Relaxed structures from a DFT study of atomic C adsorbed on Ir(111) precovered with 3.9 CH per nm²

They can include metastable forms and reference structures, such as a clean host or a free molecule. Learned potentials proposed many of the starting structures, and made any amorphous part.

A slab (C5H4Ir96), relaxed in rev-vdW-DF2 with the first 64 atoms held:
105
Lattice="10.9144 0 0 -5.4572 9.4522 0 0 0 27.5" pbc="T T F"
Ir 1.364 0.788 6
Ir 4.093 0.788 6
Ir 6.822 0.788 6
Ir 9.55 0.788 6
Ir 0 3.151 6
Ir 2.729 3.151 6
Ir 5.457 3.151 6
Ir 8.186 3.151 6
Ir -1.364 5.514 6
Ir 1.364 5.514 6
Ir 4.093 5.514 6
Ir 6.822 5.514 6
Ir -2.729 7.877 6
Ir 0 7.877 6
Ir 2.729 7.877 6
Ir 5.457 7.877 6
Ir 0 0 8.228
Ir 2.729 0 8.228
Ir 5.457 0 8.228
Ir 8.186 0 8.228
Ir -1.364 2.363 8.228
Ir 1.364 2.363 8.228
Ir 4.093 2.363 8.228
Ir 6.822 2.363 8.228
Ir -2.729 4.726 8.228
Ir 0 4.726 8.228
Ir 2.729 4.726 8.228
Ir 5.457 4.726 8.228
Ir -4.093 7.089 8.228
Ir -1.364 7.089 8.228
Ir 1.364 7.089 8.228
Ir 4.093 7.089 8.228
Ir 0 1.575 10.456
Ir 2.729 1.575 10.456
Ir 5.457 1.575 10.456
Ir 8.186 1.575 10.456
Ir -1.364 3.938 10.456
Ir 1.364 3.938 10.456
Ir 4.093 3.938 10.456
Ir 6.822 3.938 10.456
Ir -2.729 6.301 10.456
Ir 0 6.301 10.456
Ir 2.729 6.301 10.456
Ir 5.457 6.301 10.456
Ir -4.093 8.665 10.456
Ir -1.364 8.665 10.456
Ir 1.364 8.665 10.456
Ir 4.093 8.665 10.456
Ir 1.364 0.788 12.684
Ir 4.093 0.788 12.684
Ir 6.822 0.788 12.684
Ir 9.55 0.788 12.684
Ir 0 3.151 12.684
Ir 2.729 3.151 12.684
Ir 5.457 3.151 12.684
Ir 8.186 3.151 12.684
Ir -1.364 5.514 12.684
Ir 1.364 5.514 12.684
Ir 4.093 5.514 12.684
Ir 6.822 5.514 12.684
Ir -2.729 7.877 12.684
Ir 0 7.877 12.684
Ir 2.729 7.877 12.684
Ir 5.457 7.877 12.684
Ir 0.001 0.004 14.906
Ir 2.729 0.006 14.878
Ir 5.459 0.006 14.906
Ir -1.349 2.353 14.89
Ir 1.375 2.374 14.919
Ir 4.097 2.367 14.919
Ir 6.817 2.357 14.878
Ir -2.725 4.725 14.894
Ir 0.005 4.732 14.89
Ir 2.731 4.732 14.884
Ir 5.454 4.728 14.889
Ir -4.08 7.086 14.905
Ir -1.364 7.09 14.899
Ir 1.378 7.072 14.9
Ir 4.089 7.075 14.894
Ir 2.728 9.447 14.886
Ir 0 1.583 17.054
Ir 2.742 1.619 17.138
Ir 5.487 1.582 17.055
Ir -2.718 6.289 17.053
Ir 2.742 6.315 17.146
Ir 8.198 1.614 17.168
Ir -1.397 3.905 17.169
Ir 6.878 3.904 17.175
Ir -0.011 6.343 17.163
Ir 5.493 6.337 17.163
Ir -4.154 8.628 17.157
Ir -1.287 8.628 17.161
Ir 1.35 8.636 17.168
Ir 4.126 8.633 17.171
Ir 1.357 3.916 17.261
Ir 4.126 3.912 17.261
C -2.719 9.441 18.192
C 8.196 0.002 18.385
C -0.101 4.772 18.423
C 2.742 4.793 18.449
C 5.581 4.77 18.425
H 8.199 0.005 19.483
H -0.128 4.814 19.519
H 5.606 4.814 19.521
H 2.743 4.885 19.543

A slab (C5H4Ir96), relaxed in rev-vdW-DF2 with the first 64 atoms held:
105
Lattice="10.9144 0 0 -5.4572 9.4522 0 0 0 27.5" pbc="T T F"
Ir 1.364 0.788 6
Ir 4.093 0.788 6
Ir 6.822 0.788 6
Ir 9.55 0.788 6
Ir 0 3.151 6
Ir 2.729 3.151 6
Ir 5.457 3.151 6
Ir 8.186 3.151 6
Ir -1.364 5.514 6
Ir 1.364 5.514 6
Ir 4.093 5.514 6
Ir 6.822 5.514 6
Ir -2.729 7.877 6
Ir 0 7.877 6
Ir 2.729 7.877 6
Ir 5.457 7.877 6
Ir 0 0 8.228
Ir 2.729 0 8.228
Ir 5.457 0 8.228
Ir 8.186 0 8.228
Ir -1.364 2.363 8.228
Ir 1.364 2.363 8.228
Ir 4.093 2.363 8.228
Ir 6.822 2.363 8.228
Ir -2.729 4.726 8.228
Ir 0 4.726 8.228
Ir 2.729 4.726 8.228
Ir 5.457 4.726 8.228
Ir -4.093 7.089 8.228
Ir -1.364 7.089 8.228
Ir 1.364 7.089 8.228
Ir 4.093 7.089 8.228
Ir 0 1.575 10.456
Ir 2.729 1.575 10.456
Ir 5.457 1.575 10.456
Ir 8.186 1.575 10.456
Ir -1.364 3.938 10.456
Ir 1.364 3.938 10.456
Ir 4.093 3.938 10.456
Ir 6.822 3.938 10.456
Ir -2.729 6.301 10.456
Ir 0 6.301 10.456
Ir 2.729 6.301 10.456
Ir 5.457 6.301 10.456
Ir -4.093 8.665 10.456
Ir -1.364 8.665 10.456
Ir 1.364 8.665 10.456
Ir 4.093 8.665 10.456
Ir 1.364 0.788 12.684
Ir 4.093 0.788 12.684
Ir 6.822 0.788 12.684
Ir 9.55 0.788 12.684
Ir 0 3.151 12.684
Ir 2.729 3.151 12.684
Ir 5.457 3.151 12.684
Ir 8.186 3.151 12.684
Ir -1.364 5.514 12.684
Ir 1.364 5.514 12.684
Ir 4.093 5.514 12.684
Ir 6.822 5.514 12.684
Ir -2.729 7.877 12.684
Ir 0 7.877 12.684
Ir 2.729 7.877 12.684
Ir 5.457 7.877 12.684
Ir 0.01 0.001 14.915
Ir 2.729 0.001 14.867
Ir -1.358 2.359 14.91
Ir 1.365 2.358 14.899
Ir 4.097 2.353 14.906
Ir 6.819 2.364 14.874
Ir -2.721 4.718 14.88
Ir 0.002 4.72 14.875
Ir 2.733 4.729 14.897
Ir 5.449 4.717 14.915
Ir -4.087 7.095 14.891
Ir -1.374 7.082 14.92
Ir 1.378 7.086 14.882
Ir 4.098 7.084 14.877
Ir 0.007 9.45 14.893
Ir 2.734 9.451 14.92
Ir 5.488 1.576 17.146
Ir 4.066 3.919 17.072
Ir -2.766 6.253 17.063
Ir -4.081 8.619 17.141
Ir 1.323 8.616 17.066
Ir -0.032 1.556 17.163
Ir 2.736 1.644 17.153
Ir 1.411 3.924 17.165
Ir -1.355 3.97 17.152
Ir 6.845 3.965 17.175
Ir 0.034 6.332 17.171
Ir 2.748 6.308 17.158
Ir 5.507 6.277 17.185
Ir -1.279 8.63 17.154
Ir 8.211 1.565 17.259
Ir 4.102 8.676 17.261
C -2.698 9.449 18.198
C 6.778 2.402 18.441
C 0.026 4.729 18.391
C 4.119 7.013 18.44
C 9.608 0.814 18.527
H 6.713 2.425 19.537
H 0.021 4.719 19.489
H 4.115 6.947 19.536
H 9.659 0.846 19.622

A slab (C5H4Ir96), relaxed in rev-vdW-DF2 with the first 64 atoms held:
105
Lattice="10.9144 0 0 -5.4572 9.4522 0 0 0 27.5" pbc="T T F"
Ir 1.364 0.788 6
Ir 4.093 0.788 6
Ir 6.822 0.788 6
Ir 9.55 0.788 6
Ir 0 3.151 6
Ir 2.729 3.151 6
Ir 5.457 3.151 6
Ir 8.186 3.151 6
Ir -1.364 5.514 6
Ir 1.364 5.514 6
Ir 4.093 5.514 6
Ir 6.822 5.514 6
Ir -2.729 7.877 6
Ir 0 7.877 6
Ir 2.729 7.877 6
Ir 5.457 7.877 6
Ir 0 0 8.228
Ir 2.729 0 8.228
Ir 5.457 0 8.228
Ir 8.186 0 8.228
Ir -1.364 2.363 8.228
Ir 1.364 2.363 8.228
Ir 4.093 2.363 8.228
Ir 6.822 2.363 8.228
Ir -2.729 4.726 8.228
Ir 0 4.726 8.228
Ir 2.729 4.726 8.228
Ir 5.457 4.726 8.228
Ir -4.093 7.089 8.228
Ir -1.364 7.089 8.228
Ir 1.364 7.089 8.228
Ir 4.093 7.089 8.228
Ir 0 1.575 10.456
Ir 2.729 1.575 10.456
Ir 5.457 1.575 10.456
Ir 8.186 1.575 10.456
Ir -1.364 3.938 10.456
Ir 1.364 3.938 10.456
Ir 4.093 3.938 10.456
Ir 6.822 3.938 10.456
Ir -2.729 6.301 10.456
Ir 0 6.301 10.456
Ir 2.729 6.301 10.456
Ir 5.457 6.301 10.456
Ir -4.093 8.665 10.456
Ir -1.364 8.665 10.456
Ir 1.364 8.665 10.456
Ir 4.093 8.665 10.456
Ir 1.364 0.788 12.684
Ir 4.093 0.788 12.684
Ir 6.822 0.788 12.684
Ir 9.55 0.788 12.684
Ir 0 3.151 12.684
Ir 2.729 3.151 12.684
Ir 5.457 3.151 12.684
Ir 8.186 3.151 12.684
Ir -1.364 5.514 12.684
Ir 1.364 5.514 12.684
Ir 4.093 5.514 12.684
Ir 6.822 5.514 12.684
Ir -2.729 7.877 12.684
Ir 0 7.877 12.684
Ir 2.729 7.877 12.684
Ir 5.457 7.877 12.684
Ir 8.195 0.006 14.891
Ir 1.387 2.351 14.912
Ir 4.103 2.384 14.902
Ir 6.82 2.364 14.874
Ir 9.547 2.355 14.877
Ir -2.724 4.719 14.936
Ir -0.002 4.731 14.901
Ir 2.734 4.731 14.882
Ir 5.458 4.725 14.88
Ir -4.084 7.083 14.902
Ir -1.367 7.086 14.866
Ir 1.36 7.084 14.894
Ir 4.113 7.069 14.918
Ir -5.455 9.447 14.871
Ir -2.729 9.448 14.902
Ir 0.015 9.442 14.923
Ir 2.776 1.569 17.073
Ir -1.327 3.884 17.072
Ir -2.758 6.28 17.142
Ir 0.041 6.275 17.138
Ir 1.422 8.647 17.072
Ir -4.096 8.665 17.143
Ir 5.433 1.543 17.173
Ir -0.001 1.616 17.172
Ir 8.199 1.565 17.156
Ir 1.321 3.908 17.182
Ir 5.487 6.299 17.155
Ir 2.706 6.351 17.176
Ir 4.059 8.641 17.172
Ir -1.369 8.741 17.163
Ir 4.069 3.924 17.257
Ir 6.853 3.927 17.257
C -1.351 7.095 18.202
C -0.001 0.003 18.382
C 6.83 2.245 18.434
C 2.631 4.77 18.425
C 5.469 4.79 18.46
H 6.814 2.196 19.53
H 2.604 4.813 19.522
H -5.446 9.444 19.48
H 5.443 4.834 19.557

A slab (C5H4Ir96), relaxed in rev-vdW-DF2 with the first 64 atoms held:
105
Lattice="10.9144 0 0 -5.4572 9.4522 0 0 0 27.5" pbc="T T F"
Ir 1.364 0.788 6
Ir 4.093 0.788 6
Ir 6.822 0.788 6
Ir 9.55 0.788 6
Ir 0 3.151 6
Ir 2.729 3.151 6
Ir 5.457 3.151 6
Ir 8.186 3.151 6
Ir -1.364 5.514 6
Ir 1.364 5.514 6
Ir 4.093 5.514 6
Ir 6.822 5.514 6
Ir -2.729 7.877 6
Ir 0 7.877 6
Ir 2.729 7.877 6
Ir 5.457 7.877 6
Ir 0 0 8.228
Ir 2.729 0 8.228
Ir 5.457 0 8.228
Ir 8.186 0 8.228
Ir -1.364 2.363 8.228
Ir 1.364 2.363 8.228
Ir 4.093 2.363 8.228
Ir 6.822 2.363 8.228
Ir -2.729 4.726 8.228
Ir 0 4.726 8.228
Ir 2.729 4.726 8.228
Ir 5.457 4.726 8.228
Ir -4.093 7.089 8.228
Ir -1.364 7.089 8.228
Ir 1.364 7.089 8.228
Ir 4.093 7.089 8.228
Ir 0 1.575 10.456
Ir 2.729 1.575 10.456
Ir 5.457 1.575 10.456
Ir 8.186 1.575 10.456
Ir -1.364 3.938 10.456
Ir 1.364 3.938 10.456
Ir 4.093 3.938 10.456
Ir 6.822 3.938 10.456
Ir -2.729 6.301 10.456
Ir 0 6.301 10.456
Ir 2.729 6.301 10.456
Ir 5.457 6.301 10.456
Ir -4.093 8.665 10.456
Ir -1.364 8.665 10.456
Ir 1.364 8.665 10.456
Ir 4.093 8.665 10.456
Ir 1.364 0.788 12.684
Ir 4.093 0.788 12.684
Ir 6.822 0.788 12.684
Ir 9.55 0.788 12.684
Ir 0 3.151 12.684
Ir 2.729 3.151 12.684
Ir 5.457 3.151 12.684
Ir 8.186 3.151 12.684
Ir -1.364 5.514 12.684
Ir 1.364 5.514 12.684
Ir 4.093 5.514 12.684
Ir 6.822 5.514 12.684
Ir -2.729 7.877 12.684
Ir 0 7.877 12.684
Ir 2.729 7.877 12.684
Ir 5.457 7.877 12.684
Ir 8.19 0.004 14.875
Ir 9.55 2.342 14.885
Ir 1.378 2.359 14.892
Ir 4.102 2.358 14.878
Ir 6.806 2.363 14.9
Ir -2.72 4.733 14.905
Ir -0.004 4.728 14.904
Ir 2.746 4.721 14.907
Ir 5.465 4.726 14.883
Ir -4.09 7.088 14.906
Ir -1.363 7.094 14.856
Ir 1.375 7.095 14.9
Ir 4.096 7.092 14.914
Ir -5.456 9.449 14.869
Ir -2.723 9.446 14.92
Ir 0.004 9.443 14.915
Ir -1.35 3.872 17.075
Ir 1.351 3.944 17.081
Ir -2.744 6.281 17.14
Ir 0.095 6.256 17.149
Ir 2.734 6.279 17.072
Ir -4.093 8.669 17.141
Ir -1.351 8.693 17.143
Ir 1.395 8.67 17.146
Ir 0.04 1.633 17.169
Ir 2.738 1.58 17.159
Ir 5.473 1.553 17.152
Ir 8.176 1.631 17.174
Ir 6.9 3.931 17.177
Ir 5.472 6.305 17.154
Ir 4.077 3.961 17.273
Ir 4.111 8.643 17.259
C -1.321 7.065 18.197
C 0.091 0.061 18.423
C 8.131 0.055 18.427
C 4.107 2.283 18.43
C 5.557 4.765 18.427
H 0.131 0.105 19.52
H 8.094 0.099 19.523
H 4.141 2.22 19.526
H 5.618 4.772 19.523
